Relaxed structures from a DFT study of interstitial H near the interface of orthorhombic Hf0.5Zr0.5O2(100) on amorphous SiO2

They can include metastable forms and reference structures, such as a clean host or a free molecule. Learned potentials proposed many of the starting structures, and made any amorphous part.

A periodic cell (HHf25O174Si37Zr25, charge +1), relaxed in r2SCAN:
262
Lattice="11.3069 0 0 0.0483 11.343 0 0 0 25.8547" pbc="T T T"
O 9.672 8 0.001
O 11.174 10.284 0.037
O 6.721 1.073 0.14
O 2.86 6.014 0.166
O 4.931 7.656 0.217
O 7.249 8.839 0.244
O 9.296 1.886 0.286
O 0.322 6.782 0.321
O 4.866 4.119 0.399
O 2.435 10.926 0.363
Zr 2.411 1.854 0.931
Zr 9.106 4.127 0.934
Hf 1.08 4.973 0.916
Hf 3.539 9.295 1.026
Zr 11.281 8.614 1.183
Zr 6.822 10.698 1.248
Hf 5.915 2.784 1.342
Zr 4.635 5.846 1.283
Hf 10.457 0.616 1.431
Hf 8.221 7.404 1.392
O 8.79 10.738 1.739
O 4.249 1.601 1.758
O 10.909 3.695 1.821
O 6.585 6.202 1.857
O 1.846 8.457 1.881
O 7.689 3.328 2.428
O 2.026 3.429 2.426
O 5.309 10.093 2.385
O 0.929 1.102 2.462
O 8.891 5.615 2.58
O 4.144 7.924 2.642
O 9.903 7.935 2.559
O 6.492 1.026 2.719
O 3.22 5.599 2.675
O 11.03 10.244 2.695
O 0.7 6.132 2.943
O 5.291 4.016 3.007
O 7.474 8.677 2.961
O 2.998 10.739 3.024
O 9.784 1.624 3.112
Zr 4.585 0.538 3.57
Zr 0.268 2.872 3.602
Zr 7.057 5.117 3.644
Zr 2.405 7.335 3.612
Zr 9.257 9.703 3.71
Hf 5.629 8.574 3.925
Hf 7.951 1.824 4.005
Hf 3.431 4.09 4.016
Hf 10.301 6.306 4.012
Hf 1.258 10.895 3.975
O 3.469 1.989 4.441
O 10.33 4.245 4.516
O 5.81 6.531 4.46
O 1.232 8.813 4.507
O 8.065 11.105 4.525
O 0.512 1.302 5.044
O 5.03 10.339 4.997
O 7.301 3.557 5.072
O 2.751 5.825 5.133
O 9.562 8.103 5.061
O 1.681 3.569 5.232
O 8.465 5.833 5.221
O 6.121 1.319 5.279
O 3.934 8.092 5.26
O 10.676 10.404 5.295
O 4.683 4.253 5.721
O 0.178 6.534 5.726
O 6.951 8.821 5.654
O 2.457 11.092 5.728
O 9.164 2.013 5.763
Zr 6.713 10.882 6.159
Zr 2.338 1.824 6.287
Zr 9.117 4.087 6.303
Zr 4.57 6.358 6.284
Zr 0.063 8.643 6.273
Hf 10.445 0.686 6.593
Hf 8.119 7.429 6.59
Hf 3.613 9.678 6.621
Hf 5.878 2.901 6.665
Hf 1.373 5.144 6.66
O 6.431 6.241 7.11
O 1.909 8.574 7.147
O 4.173 1.732 7.179
O 10.96 3.973 7.168
O 8.624 10.918 7.188
O 0.862 1.147 7.62
O 5.39 10.243 7.638
O 3.155 5.667 7.709
O 9.89 7.974 7.656
H 8.14 0.234 7.767
O 7.636 3.456 7.751
O 8.789 5.709 7.847
O 10.991 10.259 7.848
O 6.6 1.147 7.944
O 2.01 3.403 7.939
O 4.275 7.99 7.867
O 7.522 8.578 8.318
O 9.763 1.763 8.411
O 5.252 3.95 8.43
O 0.762 6.265 8.355
O 3.067 10.824 8.393
Zr 6.953 5.247 8.928
Zr 2.513 7.442 8.903
Zr 4.773 0.657 8.961
Zr 0.19 2.895 8.966
Zr 9.244 9.68 8.977
Hf 10.229 6.41 9.193
Hf 1.22 10.83 9.163
Hf 5.708 8.718 9.285
Hf 7.949 2.008 9.413
Hf 3.434 4.056 9.361
O 5.703 6.63 9.689
O 1.198 8.775 9.657
O 10.298 4.358 9.824
O 8.282 11.298 9.89
O 3.535 1.972 9.979
O 0.608 1.214 10.138
O 5.182 10.48 10.246
O 2.735 5.842 10.277
O 9.635 8.145 10.259
O 8.424 6.001 10.423
O 10.719 10.375 10.408
O 7.304 3.75 10.459
O 3.906 8.23 10.548
O 6.202 1.488 10.616
O 1.61 3.554 10.633
O 7.068 8.976 10.92
O 11.324 6.546 11.04
O 4.663 4.315 11.063
O 2.26 10.847 11.135
O 9.176 2.226 11.163
Zr 2.201 1.564 11.528
Zr 9.057 4.318 11.541
Zr 4.462 6.431 11.469
Zr 0.17 8.667 11.491
Hf 10.067 0.444 11.698
Zr 6.766 10.985 11.674
Hf 1.26 5.278 11.883
Hf 8.249 7.584 11.869
Hf 5.916 3.082 12.143
O 6.396 6.413 12.172
O 1.873 8.227 12.296
Hf 3.381 9.535 12.336
O 10.887 4.008 12.533
O 0.311 1.504 12.647
O 8.503 11.124 12.551
O 3.035 5.823 12.867
O 9.904 8.221 12.902
O 3.508 1.002 12.96
O 8.793 5.844 13.03
O 11.009 10.36 12.984
O 6.12 1.29 13.135
O 5.205 10.409 13.092
O 4.627 7.787 13.194
O 1.921 3.307 13.283
O 7.465 3.847 13.257
Si 0.31 2.899 13.446
O 7.297 8.334 13.537
O 4.555 3.441 13.604
Si 6.115 7.28 13.59
Si 4.831 0.525 13.792
O 0.819 5.874 13.797
Si 10.357 9.307 14.051
Si 7.822 5.188 14.185
O 2.717 9.884 14.182
Si 3.182 3.526 14.416
Si 2.296 6.139 14.356
O 6.497 6.067 14.637
O 0.331 8.72 14.827
O 11.061 2.706 14.896
O 2.902 4.899 15.21
O 2.569 7.464 15.211
Si 1.897 8.944 15.199
O 9.221 9.621 15.153
O 4.787 0.685 15.413
O 2.87 2.346 15.481
O 8.7 4.996 15.517
O 0.373 0.29 15.981
Si 11.075 1.764 16.213
Si 4.113 1.833 16.382
O 5.053 3.164 16.545
O 9.537 7.361 16.457
O 9.517 1.572 16.593
Si 9.23 8.95 16.65
O 1.811 9.56 16.71
Si 9.427 5.777 16.754
O 10.818 5.004 17.064
Si 0.569 10.499 17.16
O 0.555 2.62 17.334
O 7.499 3.076 17.308
O 7.804 9.146 17.442
O 10.476 9.684 17.406
Si 6.045 3.586 17.758
O 3.686 1.386 17.883
Si 8.694 2.162 17.851
Si 11.085 3.799 18.133
O 8.651 5.582 18.14
O 6.108 5.161 18.158
O 0.885 11.329 18.513
O 8.063 0.927 18.665
O 9.729 3.083 18.704
Si 7.082 8.915 18.91
Si 7.344 5.811 19.026
O 5.572 2.743 19.053
O 5.466 9.061 19.181
O 7.315 7.382 19.322
Si 4.263 1.844 19.351
O 0.662 4.313 19.354
O 1.258 6.898 19.687
O 7.792 9.958 19.921
Si 8.442 0.066 19.975
Si 0.313 10.949 19.978
O 0.537 9.371 20.09
O 10.068 11.263 20.078
O 4.722 0.534 20.151
O 3.295 2.662 20.383
O 7.479 5.053 20.44
Si 1.152 5.433 20.374
O 3.076 8.726 20.391
Si 1.543 8.232 20.569
Si 4.681 8.787 20.599
O 2.622 5.104 20.927
O 0.99 0.442 21.136
O 5.075 4.376 21.187
O 7.976 0.9 21.253
O 5.178 7.43 21.34
Si 3.568 3.912 21.415
Si 4.689 0.15 21.729
Si 6.574 4.612 21.7
O 0.17 5.519 21.666
O 5.051 9.92 21.703
O 1.093 7.93 22.104
O 7.19 3.249 22.285
O 3.262 0.421 22.38
Si 7.233 1.653 22.432
Si 1.69 0.655 22.556
O 5.753 1.024 22.575
O 6.486 5.762 22.843
Si 0.448 6.619 22.827
Si 5.453 7.011 22.883
O 3.384 3.673 23.017
O 1.393 2.136 23.145
O 4.075 6.676 23.651
O 10.395 6.789 23.679
O 6.164 8.211 23.736
O 1.216 10.926 23.67
O 8.107 1.396 23.78
O 1.595 6.19 23.872
Si 2.51 2.856 24.111
Si 2.811 6.937 24.656
O 3.307 1.743 24.958
O 2.638 8.469 25.155
Si 5.872 8.677 25.234
Si 7.926 1.906 25.272
Si 10.178 6.455 25.262
Si 1.126 11.11 25.253
O 1.865 3.592 25.467
O 10.672 4.8 25.507
O 7.431 3.41 25.636
O 5.198 10.104 25.612
O 0.583 1.236 25.784
O 8.63 5.907 25.812

A periodic cell (HHf25O174Si37Zr25, net moment 1 μB), relaxed in r2SCAN:
262
Lattice="11.3069 0 0 0.0483 11.343 0 0 0 25.8547" pbc="T T T"
O 9.686 7.982 -0.001
O 11.181 10.268 0.022
O 2.879 6.004 0.146
O 6.735 1.06 0.164
O 4.948 7.646 0.212
O 7.266 8.835 0.241
O 9.307 1.881 0.284
O 0.346 6.774 0.311
O 4.873 4.105 0.401
O 2.44 10.913 0.364
Zr 9.116 4.115 0.946
Zr 2.417 1.836 0.95
Hf 1.099 4.973 0.951
Hf 3.554 9.292 1.043
Zr 11.296 8.604 1.178
Zr 4.643 5.835 1.284
Zr 6.837 10.681 1.272
Hf 10.464 0.607 1.436
Hf 5.909 2.769 1.361
Hf 8.231 7.391 1.389
O 8.805 10.732 1.726
O 4.248 1.584 1.771
O 10.921 3.679 1.828
O 6.597 6.189 1.846
O 1.862 8.433 1.867
O 7.689 3.308 2.433
O 2.028 3.398 2.445
O 5.309 10.069 2.381
O 0.936 1.083 2.468
O 3.189 5.574 2.639
O 8.898 5.602 2.576
O 4.156 7.894 2.636
O 9.916 7.917 2.551
O 11.046 10.227 2.675
O 6.472 1.015 2.752
O 0.699 6.114 2.932
O 7.485 8.674 2.942
O 5.286 4.025 3
O 3.004 10.715 3.016
O 9.788 1.607 3.114
Zr 4.579 0.495 3.61
Zr 0.26 2.846 3.625
Zr 7.063 5.109 3.645
Zr 2.417 7.323 3.612
Zr 9.286 9.683 3.711
Hf 5.645 8.568 3.928
Hf 7.946 1.804 4.026
Hf 3.42 4.078 4.003
Hf 10.306 6.292 4.018
Hf 1.253 10.883 3.988
O 5.81 6.514 4.448
O 3.512 1.991 4.458
O 10.328 4.229 4.518
O 1.244 8.792 4.488
O 8.085 11.079 4.482
O 5.074 10.321 5
O 0.52 1.284 5.059
O 7.292 3.554 5.066
O 2.761 5.808 5.117
O 9.573 8.085 5.052
O 1.684 3.552 5.228
O 8.474 5.815 5.216
O 3.94 8.083 5.241
O 10.727 10.386 5.263
O 6.222 1.284 5.375
O 6.956 8.767 5.637
O 4.688 4.253 5.708
O 0.19 6.516 5.712
O 2.492 11.087 5.706
O 9.173 2.001 5.759
Zr 6.862 10.819 6.227
Zr 2.32 1.806 6.3
Zr 9.114 4.063 6.311
Zr 4.566 6.362 6.287
Zr 0.08 8.63 6.275
Hf 10.378 0.628 6.632
Hf 5.835 2.916 6.634
Hf 8.126 7.404 6.589
Hf 3.65 9.669 6.605
Hf 1.372 5.131 6.666
O 6.429 6.204 7.091
O 1.937 8.529 7.108
O 8.701 10.775 7.105
O 4.203 1.712 7.155
O 10.955 3.967 7.167
O 0.846 1.136 7.644
O 9.896 7.938 7.637
O 5.396 10.216 7.639
O 7.607 3.387 7.75
O 3.151 5.662 7.702
O 8.771 5.672 7.846
O 11.05 10.218 7.834
O 2.019 3.395 7.917
O 4.284 7.972 7.854
O 6.631 0.98 8.044
O 7.506 8.541 8.302
O 9.764 1.744 8.429
O 5.239 3.945 8.421
O 0.756 6.25 8.353
O 3.035 10.804 8.361
H 7.123 0.261 8.626
Zr 6.926 5.237 8.928
Zr 2.506 7.444 8.889
Zr 9.221 9.717 8.87
Zr 4.644 0.644 8.989
Zr 0.208 2.895 8.979
Hf 10.21 6.414 9.188
Hf 1.206 10.862 9.201
Hf 5.697 8.726 9.29
Hf 8.006 2.044 9.433
Hf 3.421 4.045 9.383
O 1.177 8.776 9.625
O 5.699 6.629 9.68
O 8.065 11.245 9.742
O 10.256 4.34 9.81
O 3.465 1.977 9.9
O 0.537 1.238 10.201
O 9.62 8.161 10.224
O 2.74 5.856 10.282
O 5.131 10.48 10.274
O 8.417 6.008 10.418
O 10.65 10.413 10.373
O 7.313 3.757 10.463
O 3.9 8.228 10.534
O 6.187 1.515 10.639
O 1.563 3.615 10.6
O 7.022 8.963 10.925
O 11.308 6.548 11.025
O 4.681 4.326 11.057
O 2.236 10.8 11.105
O 9.179 2.205 11.16
Zr 0.159 8.682 11.444
Zr 9.057 4.332 11.538
Zr 4.466 6.441 11.468
Zr 2.187 1.605 11.602
Hf 10.177 0.481 11.734
Zr 6.744 10.995 11.665
Hf 8.248 7.602 11.837
Hf 1.267 5.309 11.875
Hf 5.907 3.071 12.14
O 6.406 6.416 12.164
O 1.857 8.22 12.271
Hf 3.361 9.557 12.31
O 8.533 11.125 12.427
O 10.891 4.031 12.533
O 0.297 1.533 12.777
O 3.044 5.832 12.874
O 9.912 8.223 12.878
O 3.485 0.92 13.008
O 8.799 5.858 13.02
O 11.044 10.346 12.979
O 5.216 10.382 13.108
O 6.111 1.276 13.155
O 4.635 7.781 13.194
O 1.93 3.354 13.304
O 7.476 3.847 13.255
Si 0.317 2.966 13.49
O 7.314 8.334 13.534
O 4.567 3.439 13.621
Si 6.127 7.286 13.578
Si 4.829 0.492 13.81
O 0.828 5.879 13.812
Si 10.369 9.293 14.031
Si 7.83 5.196 14.17
O 2.7 9.874 14.173
Si 3.196 3.546 14.424
Si 2.308 6.148 14.361
O 6.508 6.072 14.632
O 0.321 8.708 14.842
O 11.084 2.819 14.957
O 9.227 9.63 15.126
O 2.928 4.919 15.225
O 2.567 7.469 15.231
Si 1.89 8.945 15.196
O 4.788 0.67 15.437
O 2.879 2.364 15.492
O 8.715 5.013 15.505
O 0.385 0.339 15.974
Si 11.099 1.816 16.226
Si 4.118 1.832 16.383
O 9.542 7.382 16.463
O 9.541 1.612 16.61
O 5.072 3.155 16.55
Si 9.231 8.973 16.627
Si 9.432 5.794 16.743
O 1.8 9.586 16.702
O 10.825 5.032 17.079
Si 0.564 10.534 17.142
O 7.513 3.092 17.334
O 0.578 2.644 17.37
O 7.802 9.169 17.421
O 10.464 9.727 17.388
Si 6.049 3.589 17.764
O 3.683 1.403 17.892
Si 8.719 2.19 17.872
Si 11.103 3.831 18.149
O 8.645 5.593 18.124
O 6.101 5.167 18.158
O 0.822 0.017 18.503
O 8.101 0.947 18.684
O 9.748 3.117 18.728
Si 7.091 8.931 18.891
Si 7.342 5.823 19.012
O 5.575 2.751 19.063
O 5.478 9.087 19.183
O 7.312 7.396 19.297
Si 4.262 1.856 19.358
O 0.692 4.346 19.358
O 1.316 6.92 19.697
O 7.819 9.961 19.904
Si 8.463 0.07 19.987
Si 0.332 10.966 19.975
O 0.572 9.388 20.064
O 10.086 11.265 20.119
O 4.716 0.54 20.153
O 3.303 2.671 20.4
O 7.484 5.072 20.429
Si 1.187 5.458 20.383
O 3.103 8.763 20.429
Si 1.57 8.259 20.58
Si 4.713 8.813 20.611
O 2.647 5.114 20.951
O 1.023 0.452 21.129
O 5.095 4.367 21.21
O 7.973 0.882 21.269
O 5.208 7.45 21.339
Si 3.584 3.914 21.441
Si 4.703 0.169 21.734
Si 6.598 4.621 21.699
O 0.186 5.549 21.656
O 5.103 9.946 21.709
O 1.081 7.964 22.104
O 7.239 3.263 22.27
O 3.276 0.408 22.391
Si 7.244 1.667 22.439
Si 1.705 0.659 22.562
O 5.748 1.076 22.568
O 6.515 5.774 22.837
Si 0.459 6.639 22.828
Si 5.476 7.021 22.883
O 3.397 3.673 23.039
O 1.409 2.14 23.149
O 4.097 6.675 23.638
O 10.406 6.778 23.682
O 6.18 8.22 23.737
O 1.22 10.929 23.666
O 8.099 1.396 23.791
O 1.62 6.206 23.849
Si 2.521 2.853 24.134
Si 2.834 6.94 24.651
O 3.313 1.728 24.965
O 2.664 8.471 25.144
Si 5.884 8.676 25.24
Si 7.928 1.9 25.29
Si 10.196 6.437 25.268
Si 1.133 11.101 25.254
O 1.878 3.584 25.489
O 10.691 4.79 25.522
O 7.434 3.402 25.646
O 5.211 10.101 25.619
O 0.589 1.225 25.786
O 8.645 5.891 25.808

A periodic cell (HHf25O174Si37Zr25, net moment 1 μB), relaxed in r2SCAN:
262
Lattice="11.3069 0 0 0.0483 11.343 0 0 0 25.8547" pbc="T T T"
O 11.191 10.272 0.022
O 6.741 1.056 0.142
O 2.873 6.01 0.153
O 4.94 7.653 0.214
O 7.264 8.838 0.24
O 9.316 1.873 0.271
O 0.343 6.778 0.304
O 4.879 4.109 0.386
O 2.45 10.923 0.374
Zr 9.121 4.115 0.931
Hf 1.093 4.975 0.945
Zr 2.43 1.842 0.95
Hf 3.559 9.303 1.065
Zr 11.304 8.607 1.175
Hf 5.919 2.771 1.343
Zr 4.65 5.836 1.277
Zr 6.846 10.689 1.271
Hf 10.476 0.608 1.431
Hf 8.236 7.397 1.387
O 8.813 10.732 1.727
O 4.261 1.589 1.772
O 10.925 3.676 1.814
O 6.603 6.186 1.832
O 1.869 8.436 1.873
O 7.7 3.314 2.41
O 2.037 3.407 2.436
O 5.334 10.085 2.411
O 0.953 1.085 2.461
O 9.925 7.923 2.543
O 8.908 5.604 2.562
O 4.173 7.914 2.645
O 6.499 1.02 2.721
O 3.223 5.579 2.652
O 11.056 10.232 2.675
O 0.715 6.111 2.913
O 7.495 8.67 2.949
O 5.3 4.015 2.989
O 3.027 10.714 3.032
O 9.801 1.612 3.101
Zr 4.621 0.51 3.62
Zr 0.278 2.847 3.613
Zr 7.068 5.111 3.632
Zr 2.443 7.324 3.609
Zr 9.286 9.694 3.713
Hf 7.959 1.813 4.003
Hf 3.44 4.072 4.01
Hf 10.32 6.295 3.994
Hf 5.661 8.591 3.958
Hf 1.272 10.885 3.984
O 5.828 6.527 4.441
O 3.499 1.976 4.457
O 10.343 4.231 4.497
O 1.261 8.789 4.479
O 8.094 11.098 4.502
O 0.523 1.284 5.043
O 7.307 3.552 5.045
O 9.588 8.083 5.035
O 5.077 10.342 5.049
O 2.768 5.81 5.113
O 1.693 3.552 5.227
O 8.484 5.819 5.189
O 6.177 1.297 5.294
O 3.954 8.089 5.251
O 10.735 10.376 5.252
O 9.175 2.002 5.743
O 4.69 4.242 5.698
O 0.205 6.51 5.694
O 6.971 8.806 5.653
O 2.48 11.072 5.738
Zr 0.111 8.618 6.244
Zr 2.329 1.803 6.301
Zr 9.125 4.078 6.277
Zr 4.583 6.347 6.27
Zr 6.874 10.899 6.278
Hf 10.383 0.629 6.61
Hf 5.863 2.871 6.646
Hf 8.133 7.413 6.559
Hf 3.68 9.687 6.628
Hf 1.387 5.129 6.654
O 6.445 6.217 7.066
O 1.959 8.543 7.113
O 8.726 10.772 7.117
O 4.16 1.718 7.205
O 10.963 3.972 7.152
O 0.857 1.112 7.625
O 9.919 7.93 7.609
O 7.633 3.44 7.703
O 3.164 5.663 7.691
O 5.44 10.237 7.705
O 8.801 5.681 7.815
O 4.31 7.976 7.842
O 11.092 10.192 7.801
O 6.582 1.14 7.901
O 2.005 3.397 7.939
O 0.775 6.271 8.329
O 7.531 8.528 8.284
O 9.771 1.72 8.391
O 5.237 3.958 8.395
O 3.105 10.776 8.438
Zr 9.299 9.631 8.793
Zr 6.956 5.235 8.891
Zr 2.526 7.453 8.875
Zr 4.825 0.664 9.018
Zr 0.164 2.886 8.96
Hf 10.247 6.331 9.184
Hf 1.244 10.847 9.15
Hf 7.912 2.012 9.322
Hf 3.442 4.051 9.347
Hf 5.708 8.702 9.278
O 1.208 8.794 9.637
O 5.69 6.611 9.666
H 7.212 10.955 9.741
O 10.324 4.329 9.813
O 8.148 11.203 9.791
O 3.5 1.957 9.983
O 0.594 1.216 10.168
O 9.672 8.101 10.196
O 2.736 5.839 10.251
O 10.63 10.407 10.341
O 6.131 1.61 10.425
O 7.276 3.751 10.363
O 8.398 5.965 10.383
O 5.384 10.489 10.378
O 3.905 8.253 10.51
O 1.621 3.547 10.643
O 7.147 8.854 10.835
O 0.075 6.58 11.012
O 9.174 2.123 11.068
O 4.676 4.331 11.056
O 2.198 10.839 11.138
Zr 4.446 6.449 11.427
Zr 0.163 8.689 11.425
Zr 2.188 1.582 11.516
Zr 8.964 4.229 11.608
Hf 10.114 0.456 11.704
Hf 8.335 7.482 11.749
Hf 1.23 5.256 11.86
Hf 5.968 3.026 12.012
Zr 6.772 10.447 12.141
O 6.395 6.52 12.163
O 1.837 8.279 12.329
O 10.882 3.979 12.529
Hf 3.277 9.618 12.458
O 8.53 11.111 12.557
O 0.312 1.487 12.691
O 3.013 5.851 12.827
O 9.886 8.229 12.851
O 3.424 0.833 12.975
O 6.081 1.185 13.006
O 11.028 10.333 12.984
O 8.764 5.919 13.073
O 4.574 7.856 13.152
O 1.924 3.281 13.275
O 7.338 3.961 13.312
O 7.173 8.636 13.335
O 5.118 10.355 13.401
Si 0.31 2.901 13.454
O 4.533 3.275 13.542
Si 6.094 7.445 13.512
Si 4.797 0.588 13.816
O 0.817 5.825 13.803
Si 10.336 9.281 14.023
Si 7.761 5.296 14.199
Si 2.298 6.127 14.328
O 2.591 9.894 14.288
Si 3.199 3.503 14.375
O 6.554 6.356 14.644
O 11.074 2.729 14.913
O 0.249 8.661 14.867
O 2.982 4.903 15.145
O 9.169 9.587 15.113
O 2.52 7.437 15.23
Si 1.805 8.895 15.262
O 4.821 0.808 15.433
O 2.85 2.385 15.506
O 8.599 5.047 15.557
O 0.359 0.295 15.991
Si 11.078 1.779 16.217
Si 4.104 1.912 16.408
O 9.502 7.377 16.497
O 9.513 1.605 16.585
O 5.027 3.252 16.592
Si 9.175 8.963 16.633
Si 9.389 5.789 16.773
O 1.703 9.503 16.779
O 10.783 5.002 17.041
Si 0.5 10.51 17.18
O 0.554 2.631 17.344
O 7.488 3.089 17.33
O 7.74 9.161 17.415
O 10.38 9.74 17.405
Si 6.047 3.624 17.792
O 3.686 1.437 17.904
Si 8.695 2.178 17.852
Si 11.077 3.815 18.126
O 6.123 5.195 18.198
O 8.669 5.587 18.191
O 0.754 0.024 18.521
O 8.092 0.925 18.654
O 9.73 3.092 18.712
Si 7.055 8.931 18.898
O 5.583 2.771 19.084
Si 7.36 5.837 19.067
O 5.44 9.055 19.176
O 0.66 4.345 19.335
O 7.332 7.413 19.333
Si 4.272 1.871 19.373
O 1.27 6.914 19.685
O 7.759 9.98 19.904
Si 8.424 0.077 19.983
Si 0.288 10.963 20.001
O 0.55 9.388 20.063
O 4.734 0.55 20.153
O 10.04 11.239 20.162
O 3.306 2.676 20.413
Si 1.157 5.449 20.371
O 3.075 8.737 20.422
O 7.486 5.085 20.483
Si 1.538 8.247 20.572
Si 4.681 8.793 20.61
O 2.624 5.113 20.925
O 0.983 0.456 21.144
O 7.927 0.935 21.231
O 5.077 4.404 21.213
O 5.193 7.441 21.346
Si 3.57 3.932 21.441
Si 4.693 0.162 21.731
Si 6.574 4.634 21.736
O 0.173 5.532 21.658
O 5.068 9.935 21.698
O 1.055 7.954 22.095
O 7.183 3.267 22.312
O 3.259 0.418 22.364
Si 7.22 1.669 22.446
Si 1.692 0.665 22.565
O 5.738 1.043 22.59
Si 0.445 6.629 22.826
O 6.49 5.785 22.874
Si 5.456 7.035 22.897
O 3.382 3.692 23.038
O 1.404 2.147 23.149
O 4.074 6.695 23.645
O 10.391 6.776 23.674
O 6.16 8.243 23.737
O 1.231 10.929 23.671
O 8.109 1.387 23.773
O 1.608 6.214 23.852
Si 2.517 2.858 24.133
Si 2.815 6.954 24.663
O 3.317 1.732 24.956
O 2.647 8.483 25.16
Si 5.877 8.685 25.248
Si 7.939 1.893 25.274
Si 10.191 6.444 25.263
Si 1.146 11.103 25.26
O 1.88 3.587 25.487
O 10.692 4.795 25.511
O 7.445 3.397 25.625
O 5.207 10.109 25.639
O 0.6 1.23 25.783
O 8.645 5.896 25.802
O 9.687 7.99 25.85
